Relaxed surfaces of Zr2CO (R-3m)

Miller indices refer to the conventional cell with roughly a = 3.3 Å, c = 16.1 Å. A slab's termination, or an adsorbate's site, needn't be the most stable one. Unless it was free, the lattice is the bulk crystal's, which may come from another functional.

A (10-14) slab (7 C, 7 O and 14 Zr atoms), relaxed in r2SCAN:
28
Lattice="3.2815 0 0 0 6.6212 0 0 0 29.1095" pbc="T T F"
C 1.641 4.945 7.485
O 1.641 1.698 7.559
Zr 0 3.435 7.698
Zr 0 6.537 7.678
C 0 0 9.896
Zr 1.641 1.548 9.938
O 0 3.306 9.868
Zr 1.641 5.048 9.866
Zr 0 0.06 12.152
C 1.641 1.629 12.22
O 1.641 4.949 12.237
Zr 0 3.201 12.299
Zr 1.641 1.691 14.497
C 0 3.253 14.555
Zr 1.641 4.814 14.613
O 0 6.563 14.555
Zr 0 3.304 16.811
O 1.641 1.557 16.873
C 1.641 4.876 16.889
Zr 0 6.445 16.958
Zr 1.641 1.457 19.243
O 0 3.199 19.241
Zr 1.641 4.957 19.172
C 0 6.505 19.213
Zr 0 3.07 21.411
Zr 0 6.589 21.432
C 1.641 1.56 21.625
O 1.641 4.807 21.551

A (0001) slab (6 C, 6 O and 12 Zr atoms), relaxed in r2SCAN:
24
Lattice="3.2815 0 0 0 5.6837 0 0 0 31.2893" pbc="T T F"
O 0 0.058 7.818
Zr 1.641 4.779 8.81
Zr 0 1.816 8.937
C 1.641 0.932 10.238
C 0 3.801 10.207
Zr 1.641 2.866 11.458
Zr 0 5.66 11.487
O 0 1.905 12.908
O 1.641 4.721 12.923
Zr 1.641 0.951 14.396
Zr 0 3.787 14.395
C 0 0 15.645
C 1.641 2.842 15.645
Zr 0 1.896 16.894
Zr 1.641 4.733 16.893
O 1.641 0.963 18.367
O 0 3.778 18.382
Zr 0 0.024 19.802
Zr 1.641 2.818 19.831
C 0 1.882 21.083
C 1.641 4.752 21.052
Zr 0 3.868 22.352
Zr 1.641 0.905 22.479
O 0 5.626 23.471

A (10-17) slab (14 C, 14 O and 28 Zr atoms), relaxed in r2SCAN:
56
Lattice="3.2815 0 0 0 17.1408 0 0 0 27.6031" pbc="T T F"
O 0 4.861 7.715
Zr 0 11.953 8.046
Zr 1.641 3.561 8.101
C 0 1.878 8.425
C 1.641 10.436 8.415
Zr 1.641 0.505 8.958
Zr 0 9.017 8.988
O 1.641 7.391 9.338
O 0 16.03 9.369
Zr 0 5.698 9.732
Zr 1.641 14.31 9.749
C 0 12.76 10.136
C 1.641 4.19 10.182
Zr 1.641 11.267 10.606
Zr 0 2.667 10.672
O 1.641 0.955 11.045
O 0 9.544 11.05
Zr 1.641 7.871 11.651
Zr 0 16.458 11.657
C 0 6.369 11.999
C 1.641 14.929 11.962
Zr 1.641 4.832 12.346
Zr 0 13.394 12.313
O 1.641 11.78 12.919
O 0 3.237 12.986
Zr 1.641 1.53 13.429
Zr 0 10.088 13.425
C 0 0 13.802
C 1.641 8.57 13.802
Zr 0 7.053 14.178
Zr 1.641 15.611 14.174
O 0 13.904 14.617
O 1.641 5.361 14.684
Zr 0 3.747 15.29
Zr 1.641 12.309 15.257
C 1.641 2.212 15.641
C 0 10.772 15.604
Zr 0 0.683 15.946
Zr 1.641 9.27 15.952
O 0 7.597 16.553
O 1.641 16.186 16.558
Zr 0 14.474 16.931
Zr 1.641 5.874 16.997
C 1.641 12.951 17.421
C 0 4.381 17.467
Zr 1.641 2.831 17.854
Zr 0 11.443 17.871
O 0 1.111 18.234
O 1.641 9.75 18.265
Zr 0 8.124 18.615
Zr 1.641 16.636 18.646
C 1.641 6.705 19.188
C 0 15.263 19.178
Zr 1.641 13.579 19.502
Zr 0 5.188 19.557
O 0 12.28 19.889

A (20-25) slab (16 C, 16 O and 32 Zr atoms), relaxed in r2SCAN:
64
Lattice="3.2815 0 0 0 23.695 0 0 0 25.4195" pbc="T T F"
O 0 7.855 7.792
Zr 1.641 9.205 7.981
Zr 0 21.065 8.044
C 0 10.796 8.111
C 1.641 22.557 8.174
Zr 1.641 12.3 8.595
Zr 0 0.369 8.676
O 1.641 2.062 8.838
O 0 13.98 8.764
Zr 0 3.67 9.278
Zr 1.641 15.593 9.284
C 1.641 5.177 9.354
C 0 17.108 9.377
Zr 0 6.705 9.616
Zr 1.641 18.638 9.747
O 1.641 8.684 10.038
O 0 20.462 10.163
Zr 0 10.374 10.426
Zr 1.641 22.119 10.481
C 1.641 11.878 10.774
C 0 23.667 10.865
Zr 0 13.382 11.127
Zr 1.641 1.484 11.22
O 0 3.208 11.359
O 1.641 15.108 11.421
Zr 1.641 4.947 11.713
Zr 0 16.801 11.709
C 0 6.503 11.927
C 1.641 18.341 12.019
Zr 1.641 8.01 12.325
Zr 0 19.846 12.417
O 0 9.744 12.659
O 1.641 21.578 12.76
Zr 1.641 11.477 13.002
Zr 0 23.313 13.094
C 0 12.982 13.4
C 1.641 1.125 13.492
Zr 0 2.681 13.706
Zr 1.641 14.522 13.711
O 0 16.215 13.998
O 1.641 4.42 14.06
Zr 0 6.144 14.2
Zr 1.641 17.941 14.292
C 1.641 7.656 14.554
C 0 19.445 14.645
Zr 0 9.204 14.938
Zr 1.641 20.948 14.994
O 1.641 10.86 15.256
O 0 22.639 15.382
Zr 0 12.685 15.673
Zr 1.641 0.923 15.803
C 1.641 14.215 16.043
C 0 2.451 16.066
Zr 1.641 3.958 16.142
Zr 0 15.729 16.136
O 0 5.565 16.582
Zr 1.641 7.259 16.743
O 1.641 17.343 16.655
Zr 0 19.023 16.824
C 0 8.765 17.246
C 1.641 20.527 17.308
Zr 1.641 10.258 17.376
Zr 0 22.118 17.439
O 1.641 23.468 17.627

A (10-17) slab (7 C, 7 O and 14 Zr atoms), relaxed in r2SCAN with the first 10 atoms held:
28
Lattice="3.2815 0 0 -1.6407 8.5704 0 0 0 27.0674" pbc="T T F"
Zr 1.641 7.895 11.637
C 0 6.372 12.001
Zr 1.641 4.849 12.366
O 0 3.186 12.901
Zr 1.641 1.523 13.437
C 0 0 13.802
Zr 0 7.048 14.166
O 1.641 5.385 14.702
Zr 0 3.722 15.237
C 1.641 2.199 15.602
O 0 4.864 7.709
Zr 1.64 3.57 8.095
C 0 1.872 8.411
Zr 1.641 0.503 8.952
O 1.641 7.431 9.334
Zr 0 5.706 9.736
C 1.641 4.199 10.186
Zr 0 2.674 10.646
O 1.64 0.969 11.047
Zr 0 0.674 15.947
O 0.001 7.563 16.53
Zr 1.641 5.854 16.981
C 0 4.357 17.427
Zr 1.641 2.805 17.811
O 0 1.125 18.235
Zr 0.001 8.089 18.603
C 1.641 6.663 19.173
Zr 0 5.149 19.533

A (01-12) slab (6 C, 6 O and 12 Zr atoms), relaxed in r2SCAN:
24
Lattice="3.2815 0 0 0 5.7508 0 0 0 31.0263" pbc="T T F"
Zr 0 3.52 7.735
C 1.641 4.623 8.705
O 0 1.92 9.021
Zr 0 5.611 9.962
Zr 1.641 2.88 10.293
O 1.641 0.955 11.504
C 0 3.894 11.494
Zr 1.641 4.752 12.777
Zr 0 2.074 12.868
O 0 0.074 14.159
C 1.641 2.948 14.182
Zr 1.641 1.136 15.544
Zr 0 3.812 15.482
C 0 2 16.844
O 1.641 4.874 16.867
Zr 0 0.196 18.249
Zr 1.641 2.874 18.158
C 1.641 1.054 19.532
O 0 3.993 19.523
Zr 0 2.068 20.733
Zr 1.641 5.088 21.065
O 1.641 3.028 22.005
C 0 0.325 22.321
Zr 1.641 1.428 23.292

A (1 0 -1 10) slab (8 C, 8 O and 16 Zr atoms), relaxed in r2SCAN:
32
Lattice="3.2815 0 0 0 10.9186 0 0 0 26.1139" pbc="T T F"
Zr 0 5.908 7.572
C 1.641 4.487 8.182
O 0 9.908 8.361
Zr 1.641 8.613 8.776
Zr 0 3.181 8.992
C 0 7.042 9.475
O 1.641 1.627 9.562
Zr 0 0.042 10.214
Zr 1.641 5.65 10.208
O 0 4.064 10.949
C 1.641 9.504 10.889
Zr 0 8.025 11.505
Zr 1.641 2.477 11.758
C 0 1.024 12.314
O 1.641 6.554 12.402
Zr 1.641 10.524 12.943
Zr 0 4.974 13.171
O 0 8.943 13.712
C 1.641 3.554 13.8
Zr 0 2.102 14.356
Zr 1.641 7.472 14.608
O 1.641 0.514 15.165
C 0 5.993 15.225
Zr 1.641 4.537 15.9
Zr 0 9.847 15.906
O 0 2.952 16.552
C 1.641 8.455 16.639
Zr 1.641 1.397 17.122
Zr 0 6.884 17.338
O 1.641 5.589 17.752
C 0 0.092 17.932
Zr 1.641 9.59 18.542

A (2 1 -3 10) slab (12 C, 12 O and 24 Zr atoms), relaxed in r2SCAN:
48
Lattice="6.6212 0 0 -1.6263 8.5283 0 0 0 25.6388" pbc="T T F"
Zr 3.425 2.251 7.57
C 1.839 3.587 7.918
O 4.939 3.664 7.963
Zr 0.229 4.994 8.45
Zr 3.351 5.159 8.528
C 1.674 6.643 8.737
O 5.084 6.683 8.821
Zr 0.16 8.167 9.206
Zr 3.317 8.185 9.283
C 3.347 1.267 9.58
O 0.089 1.257 9.832
Zr 1.765 2.827 10.041
Zr 4.95 2.807 10.13
O 0.059 4.42 10.549
C 3.368 4.424 10.604
Zr 1.8 6.032 11.018
Zr 4.928 6.026 11.086
O 0.057 7.615 11.383
C 3.36 7.622 11.437
Zr 3.398 0.694 11.784
Zr -0.061 0.627 12.002
O 1.685 2.203 12.358
C 4.984 2.22 12.363
Zr 3.43 3.825 12.765
Zr -0.061 3.762 12.873
O 1.684 5.384 13.281
C 5.005 5.367 13.276
Zr 3.43 6.96 13.636
Zr -0.029 6.892 13.855
C -1.618 8.493 14.202
O 1.686 8.5 14.256
Zr 1.569 1.554 14.621
Zr 5.061 1.561 14.552
C 0.001 3.163 15.035
O 3.309 3.167 15.09
Zr 5.04 4.78 15.509
Zr 1.603 4.759 15.598
O 3.28 6.329 15.807
C 0.022 6.319 16.059
Zr 1.582 7.948 16.433
Zr 5.046 7.93 16.356
O 4.905 0.903 16.818
C 1.695 0.943 16.902
Zr 0.018 2.428 17.111
Zr 3.139 2.593 17.189
O 5.051 3.923 17.676
C 1.529 4 17.721
Zr -0.056 5.336 18.069

A (0001) slab (3 C, 3 O and 6 Zr atoms), relaxed in r2SCAN with the first 4 atoms held:
12
Lattice="3.2815 0 0 -1.6407 2.8418 0 0 0 29.8212" pbc="T T F"
Zr 0 1.895 12.93
C 1.641 0.947 14.177
Zr 0 0 15.423
O 0 1.895 16.891
Zr 0 0 7.493
C 0 1.895 8.768
Zr 1.641 0.947 10.007
O 0 0 11.474
Zr 1.641 0.947 18.299
C 0 0 19.563
Zr 0 1.895 20.985
O 1.641 0.947 21.925

A (20-25) slab (8 C, 8 O and 16 Zr atoms), relaxed in r2SCAN with the first 12 atoms held:
32
Lattice="3.2815 0 0 -1.6407 11.8475 0 0 0 25.1381" pbc="T T F"
C 0 0 10.756
Zr 1.641 1.522 11.126
O 0 3.246 11.407
Zr 1.641 4.97 11.689
C 0 6.492 12.059
Zr 1.641 8.013 12.428
O 0 9.738 12.71
Zr 1.641 11.462 12.991
C 1.641 1.136 13.361
Zr 0 2.658 13.731
O 1.641 4.382 14.012
Zr 0 6.106 14.294
O 0 7.839 7.801
Zr 1.641 9.166 7.991
C 0 10.765 8.126
Zr 0 0.423 8.593
O 1.641 2.106 8.75
Zr 0 3.716 9.276
C 1.641 5.225 9.363
Zr 0 6.742 9.684
O 1.641 8.654 10.055
Zr 0 10.345 10.441
C 1.641 7.621 14.631
Zr 0 9.178 14.992
O 1.641 10.842 15.272
Zr 1.641 0.831 15.663
C 0 2.363 16.057
Zr 1.641 3.875 16.147
O 0 5.515 16.626
Zr 1.641 7.223 16.814
C 0 8.741 17.305
Zr 1.641 10.246 17.399

A (12-38) slab (11 C, 11 O and 22 Zr atoms), relaxed in r2SCAN:
44
Lattice="6.6212 0 0 -3.2526 8.0497 0 0 0 26.2972" pbc="T T F"
Zr 3.141 1.104 7.689
C 4.781 0.007 8.414
O -1.573 7.91 8.529
Zr 1.579 3.794 8.578
Zr 3.141 6.859 9.209
C 3.253 2.629 9.252
Zr 0.029 6.695 9.506
O 0.088 2.653 9.554
Zr 4.905 1.385 10.167
C 1.734 5.341 10.188
Zr 1.69 1.295 10.413
O -1.611 5.416 10.486
Zr 3.328 3.981 11.086
O 3.382 8.003 11.207
Zr 0.137 4.082 11.266
C 0.119 8.049 11.272
Zr 1.705 6.654 12.085
C 1.76 2.704 12.187
O 5.034 2.713 12.192
Zr -1.466 6.746 12.288
Zr 3.318 1.327 13.111
C 0.116 5.398 13.149
O 3.426 5.398 13.149
Zr 0.167 1.419 13.186
Zr 1.698 4.049 14.01
C 1.725 0.041 14.11
O 5.072 0.032 14.105
Zr -1.473 4.141 14.212
C 0.113 2.747 15.026
Zr 0.095 6.713 15.032
O 3.471 2.792 15.09
Zr 3.525 6.814 15.211
O 1.843 5.38 15.811
Zr 1.795 1.451 15.884
Zr 5.2 1.36 16.13
C -1.502 5.454 16.109
O 3.397 0.092 16.743
Zr 0.203 4.101 16.791
C 0.231 0.116 17.045
Zr 3.712 3.936 17.089
Zr -1.347 7.002 17.719
O 1.805 2.886 17.768
C 5.324 2.739 17.883
Zr 0.344 1.641 18.608

A (11-26) slab (8 C, 8 O and 16 Zr atoms), relaxed in r2SCAN:
32
Lattice="5.6837 0 0 1.8946 6.3443 0 0 0 26.1193" pbc="T T F"
Zr 5.925 3.346 7.631
C 1.887 4.513 8.186
O 1.09 1.496 8.266
Zr 3.599 5.685 8.78
Zr 2.899 2.618 8.97
C 4.749 3.824 9.458
O 3.758 0.599 9.708
Zr 6.589 4.913 10.151
Zr 5.666 1.852 10.269
O 2.876 6.102 10.88
C 1.918 2.951 10.954
Zr 3.854 4.022 11.556
Zr 2.866 1.018 11.727
C 4.751 2.091 12.36
O 5.671 5.277 12.374
Zr 0.952 3.172 13.012
Zr 5.679 0.182 13.107
O 2.855 4.421 13.746
C 1.88 1.262 13.76
Zr 3.765 2.336 14.393
Zr 4.671 5.675 14.563
C 4.713 0.402 15.165
O 5.65 3.596 15.239
Zr 0.965 1.501 15.85
Zr 1.937 4.785 15.968
O 2.873 2.754 16.411
C 3.776 5.874 16.661
Zr 3.732 0.735 17.15
Zr 4.926 4.013 17.339
O 5.541 1.858 17.854
C 6.639 5.185 17.933
Zr 0.706 0.007 18.488
